Relaxed structures: Pnma SrNbO3(010) on Fm-3m Pt(100)

1 cell of SrNbO3(010) on 4 of Pt(100), with [001] along [011]; the film is strained by −1.9% and −2.1% in the plane and +1.6% along its normal. The learned potential PET-MAD placed the film on the substrate, for up to three pairs of terminations. DFT then relaxed up to 6 Å on each side of the interface, with the rest of the substrate held and the rest of the film rigid, and the same atoms of each slab alone.

The interface (6 Nb, 18 O, 24 Pt and 6 Sr atoms), relaxed in r2SCAN+rVV10:
54
Lattice="5.5655 0 0 0 5.5655 0 0 0 35.84" pbc="T T F"
Pt 1.392 1.393 6.611
Pt 4.175 1.393 6.611
Pt 1.392 4.176 6.611
Pt 4.175 4.176 6.611
Pt 0 0 8.524
Pt 2.783 0 8.524
Pt 0 2.783 8.524
Pt 2.783 2.783 8.524
Pt 1.39 1.391 10.485
Pt 4.173 1.391 10.485
Pt 1.39 4.174 10.485
Pt 4.173 4.174 10.485
Pt 0 2.773 12.427
Pt 2.781 2.774 12.429
Pt 2.783 5.557 12.428
Pt 5.564 5.556 12.427
Pt 1.393 1.364 14.397
Pt 4.173 1.353 14.397
Pt 1.392 4.136 14.396
Pt 4.172 4.147 14.396
Pt 2.784 2.724 16.407
Pt 5.562 2.718 16.392
Pt 0.004 5.5 16.392
Pt 2.783 5.506 16.406
Nb 4.173 2.013 18.529
Nb 1.398 4.795 18.529
O 0.013 0.598 19.163
O 2.77 0.594 19.218
O 2.794 3.377 19.221
O 5.551 3.381 19.169
Sr 1.383 1.993 20.731
Sr 4.182 4.778 20.731
O 4.282 1.972 21.252
O 1.282 4.773 21.252
Nb 4.176 1.998 23.091
Nb 1.391 4.781 23.091
O 2.594 0.801 23.19
O 2.975 3.586 23.17
O 5.398 0.443 23.399
O 0.172 3.224 23.384
Sr 1.378 1.922 25.201
O 4.032 2.039 25.247
Sr 4.176 4.711 25.198
O 1.539 4.797 25.248
O 5.307 0.36 27.156
O 0.263 3.141 27.177
Nb 4.173 2.017 27.299
Nb 1.4 4.797 27.3
O 2.522 0.883 27.385
O 3.046 3.664 27.4
Sr 1.348 2.103 29.246
Sr 4.234 4.898 29.246
O 4.348 1.942 29.327
O 1.214 4.754 29.329

The strained slab of Pnma SrNbO3(010) alone (6 Nb, 18 O and 6 Sr atoms), relaxed in r2SCAN+rVV10:
30
Lattice="5.5655 0 0 0 5.5655 0 0 0 24" pbc="T T F"
O 0.007 0.609 6.878
O 5.564 3.391 6.886
O 2.785 0.604 6.983
Nb 4.187 1.997 6.98
O 2.783 3.386 6.993
Nb 1.383 4.782 6.98
Sr 1.396 2.006 8.802
Sr 4.175 4.789 8.8
O 4.269 1.97 8.936
O 1.298 4.769 8.936
O 2.546 0.829 10.885
O 3.023 3.612 10.87
Nb 4.169 1.981 10.97
O 0.232 3.143 11.038
Nb 1.399 4.762 10.97
O 5.338 0.362 11.052
Sr 1.378 1.902 12.973
O 4.033 2.019 13.02
Sr 4.176 4.691 12.97
O 1.54 4.777 13.02
O 5.308 0.34 14.928
O 0.263 3.121 14.949
Nb 4.174 1.997 15.071
Nb 1.401 4.777 15.073
O 2.522 0.863 15.158
O 3.046 3.644 15.172
Sr 1.349 2.083 17.018
Sr 4.235 4.878 17.018
O 4.348 1.922 17.1
O 1.215 4.734 17.101

The interface (6 Nb, 18 O, 24 Pt and 6 Sr atoms), relaxed in r2SCAN+rVV10:
54
Lattice="5.5655 0 0 0 5.5655 0 0 0 36" pbc="T T F"
Pt 1.392 1.393 6.515
Pt 4.175 1.393 6.515
Pt 1.392 4.176 6.515
Pt 4.175 4.176 6.515
Pt 0 0 8.427
Pt 2.783 0 8.427
Pt 0 2.783 8.427
Pt 2.783 2.783 8.427
Pt 1.39 1.391 10.388
Pt 4.173 1.391 10.388
Pt 1.39 4.174 10.388
Pt 4.173 4.174 10.388
Pt -0.001 0 12.335
Pt 2.782 0 12.335
Pt -0.001 2.783 12.335
Pt 2.782 2.783 12.336
Pt 1.388 1.39 14.282
Pt 4.179 1.39 14.303
Pt 1.387 4.175 14.303
Pt 4.178 4.175 14.282
Pt 2.784 2.782 16.228
Pt 2.784 5.564 16.237
Pt 0.001 2.782 16.261
Pt 0.001 5.565 16.267
Sr 1.43 1.405 18.736
Sr 4.141 4.162 18.737
O 3.936 1.421 19.468
O 1.64 4.103 19.468
Nb 4.158 1.367 21.288
Nb 1.416 4.141 21.289
O 5.537 5.505 21.35
O 0.036 2.724 21.414
O 2.808 2.777 21.711
O 2.765 5.56 21.667
Sr 1.374 1.352 23.346
Sr 4.2 4.143 23.348
O 4.345 1.356 23.489
O 1.231 4.187 23.489
O 2.544 2.525 25.378
O 3.034 5.305 25.397
Nb 4.187 1.376 25.47
Nb 1.39 4.161 25.47
O 0.263 0.244 25.564
O 5.316 3.024 25.551
O 4.095 1.382 27.506
O 1.476 4.151 27.506
Sr 1.391 1.417 27.619
Sr 4.181 4.198 27.618
O 2.775 0.02 29.54
O 5.562 0.005 29.45
Nb 4.167 1.406 29.472
O 0.009 2.786 29.461
O 2.796 2.805 29.545
Nb 1.403 4.188 29.472

The strained slab of Pnma SrNbO3(010) alone (6 Nb, 18 O and 6 Sr atoms), relaxed in r2SCAN+rVV10:
30
Lattice="5.5655 0 0 0 5.5655 0 0 0 24" pbc="T T F"
Sr 1.445 1.292 6.931
O 4.05 1.4 6.906
O 1.528 4.142 6.905
Sr 4.122 4.055 6.93
Nb 4.181 1.334 8.907
O 0.273 2.461 8.87
Nb 1.393 4.117 8.906
O 5.301 5.244 8.851
O 2.526 0.208 8.999
O 3.046 2.99 9.02
Sr 1.394 1.349 11.006
O 4.289 1.346 10.981
Sr 4.184 4.133 11.01
O 1.288 4.154 10.982
O 2.546 2.523 12.937
Nb 4.189 1.373 13.03
Nb 1.392 4.159 13.03
O 3.037 5.303 12.956
O 0.265 0.241 13.123
O 5.318 3.022 13.111
O 4.097 1.38 15.065
O 1.478 4.148 15.065
Sr 1.393 1.415 15.178
Sr 4.183 4.196 15.177
O 5.564 0.003 17.01
Nb 4.169 1.404 17.031
O 0.011 2.784 17.02
Nb 1.405 4.185 17.032
O 2.777 0.018 17.1
O 2.798 2.803 17.104
